Relaxed surfaces of MoSi2 (I4/mmm)

Miller indices refer to the conventional cell with roughly a = 3.2 Å, c = 7.8 Å. A slab's termination, or an adsorbate's site, needn't be the most stable one. Unless it was free, the lattice is the bulk crystal's, which may come from another functional.

A (110) slab (4 Mo and 8 Si atoms), relaxed in r2SCAN:
12
Lattice="4.5175 0 0 -2.2483 3.9182 0 0 0 21.3718" pbc="T T F"
Si 2.232 1.324 7.302
Si 0.038 2.594 7.302
Mo 0 0 7.378
Si 3.403 0.646 9.535
Si -1.134 3.273 9.535
Mo 1.135 1.959 9.568
Mo 0 0 11.804
Si 2.249 1.314 11.837
Si 0.02 2.605 11.837
Mo 1.135 1.959 13.993
Si 3.42 0.635 14.07
Si -1.151 3.283 14.07

A (110) slab with C added as an adsorbate (1 C, 12 Mo and 24 Si atoms), relaxed in r2SCAN with the first 18 atoms held:
37
Lattice="-6.7658 3.9182 0 -0.0208 -7.8365 0 0 0 21.3718" pbc="T T F"
Mo -2.269 -3.918 6.128
Si -4.555 -2.594 6.052
Si -0.038 -2.594 6.052
Si -6.749 -1.324 6.052
Si -2.232 -1.324 6.052
Mo -4.517 0 6.128
Mo 0 0 6.128
Si -2.286 1.324 6.052
Si -4.48 2.594 6.052
Si -1.155 -4.564 8.285
Si -3.384 -3.273 8.285
Mo -5.652 -1.959 8.318
Mo -1.135 -1.959 8.318
Si -3.403 -0.646 8.285
Si -5.632 0.646 8.285
Si -1.115 0.646 8.285
Mo -3.383 1.959 8.318
Si -5.651 3.273 8.285
Mo -2.274 -3.913 10.55
Mo -4.513 -0.005 10.55
Mo 0 0 10.548
Si -4.523 -5.215 10.566
Si -4.53 -2.601 10.595
Si -0.012 -2.604 10.588
Si -6.775 -1.314 10.588
Si -2.257 -1.317 10.594
Si -2.264 1.297 10.566
Mo -3.384 1.959 12.7
Si -1.329 -4.7 12.834
Si -5.664 -4.499 12.823
Si -3.446 -3.296 12.843
Mo -1.085 -2.012 12.762
Mo -5.702 -1.908 12.763
Si -3.342 -0.624 12.843
Si -1.123 0.579 12.824
Si -5.459 0.781 12.835
C -6.775 -0.005 13.719

A (110) slab with C added as an adsorbate (1 C, 12 Mo and 24 Si atoms), relaxed in r2SCAN with the first 18 atoms held:
37
Lattice="-6.7658 3.9182 0 -0.0208 -7.8365 0 0 0 21.3718" pbc="T T F"
Mo -2.269 -3.918 6.128
Si -4.555 -2.594 6.052
Si -0.038 -2.594 6.052
Si -6.749 -1.324 6.052
Si -2.232 -1.324 6.052
Mo -4.517 0 6.128
Mo 0 0 6.128
Si -2.286 1.324 6.052
Si -4.48 2.594 6.052
Si -1.155 -4.564 8.285
Si -3.384 -3.273 8.285
Mo -5.652 -1.959 8.318
Mo -1.135 -1.959 8.318
Si -3.403 -0.646 8.285
Si -5.632 0.646 8.285
Si -1.115 0.646 8.285
Mo -3.383 1.959 8.318
Si -5.651 3.273 8.285
Mo -0.02 -7.834 10.542
Si -4.541 -2.603 10.529
Si -6.766 -1.315 10.528
Mo -4.52 -0.003 10.542
Si -2.285 -6.524 10.609
Si -4.523 -5.228 10.608
Mo -2.27 -3.918 10.558
Si -0.018 -2.609 10.609
Si -2.256 -1.313 10.608
Mo -5.654 -1.959 12.7
Mo -3.382 -5.838 12.774
Si -0.95 -4.684 12.838
Si -3.593 -3.154 12.838
Mo -1.16 -1.998 12.775
Si -3.429 -0.592 12.843
Si -1.092 0.592 12.843
Si -5.576 0.651 12.843
Si -5.711 3.267 12.843
C -2.269 -3.915 13.736

A (110) slab with O added as an adsorbate (12 Mo, 1 O and 24 Si atoms), relaxed in r2SCAN with the first 18 atoms held:
37
Lattice="-6.7658 3.9182 0 -0.0208 -7.8365 0 0 0 21.3718" pbc="T T F"
Mo -2.269 -3.918 6.128
Si -4.555 -2.594 6.052
Si -0.038 -2.594 6.052
Si -6.749 -1.324 6.052
Si -2.232 -1.324 6.052
Mo -4.517 0 6.128
Mo 0 0 6.128
Si -2.286 1.324 6.052
Si -4.48 2.594 6.052
Si -1.155 -4.564 8.285
Si -3.384 -3.273 8.285
Mo -5.652 -1.959 8.318
Mo -1.135 -1.959 8.318
Si -3.403 -0.646 8.285
Si -5.632 0.646 8.285
Si -1.115 0.646 8.285
Mo -3.383 1.959 8.318
Si -5.651 3.273 8.285
Mo -6.779 -3.906 10.546
Mo -2.267 -3.916 10.589
Si -4.547 -2.598 10.563
Si -0.012 -2.594 10.587
Si -6.755 -1.32 10.562
Si -2.244 -1.302 10.587
Mo -4.524 -0.012 10.551
Si -2.273 1.303 10.586
Si -4.504 2.596 10.586
Mo -1.127 -1.947 12.735
Mo -3.399 1.931 12.727
Si -1.108 -4.594 12.784
Si -3.43 -3.249 12.789
Mo -5.656 -1.968 12.762
Si -3.404 -0.636 12.828
Si -5.622 0.649 12.828
Si -1.122 0.624 12.818
Si -5.666 3.255 12.818
O -2.202 -3.809 13.962

A (110) slab with O added as an adsorbate (12 Mo, 1 O and 24 Si atoms), relaxed in r2SCAN with the first 18 atoms held:
37
Lattice="-6.7658 3.9182 0 -0.0208 -7.8365 0 0 0 21.3718" pbc="T T F"
Mo -2.269 -3.918 6.128
Si -4.555 -2.594 6.052
Si -0.038 -2.594 6.052
Si -6.749 -1.324 6.052
Si -2.232 -1.324 6.052
Mo -4.517 0 6.128
Mo 0 0 6.128
Si -2.286 1.324 6.052
Si -4.48 2.594 6.052
Si -1.155 -4.564 8.285
Si -3.384 -3.273 8.285
Mo -5.652 -1.959 8.318
Mo -1.135 -1.959 8.318
Si -3.403 -0.646 8.285
Si -5.632 0.646 8.285
Si -1.115 0.646 8.285
Mo -3.383 1.959 8.318
Si -5.651 3.273 8.285
Mo -6.775 -3.897 10.563
Mo -2.269 -3.918 10.578
Si -4.541 -2.602 10.571
Si -0.017 -2.605 10.577
Si -6.763 -1.316 10.571
Si -2.251 -1.311 10.577
Mo -4.53 -0.021 10.563
Si -2.267 1.311 10.577
Si -4.5 2.605 10.577
Mo -1.13 -1.95 12.714
Mo -3.388 1.95 12.714
Si -1.184 -4.547 12.829
Si -3.354 -3.29 12.829
Si -3.375 -0.603 12.822
Si -1.142 0.603 12.822
Si -5.609 0.691 12.822
Si -5.675 3.227 12.822
Mo -5.652 -1.959 13.174
O -5.652 -1.959 14.879
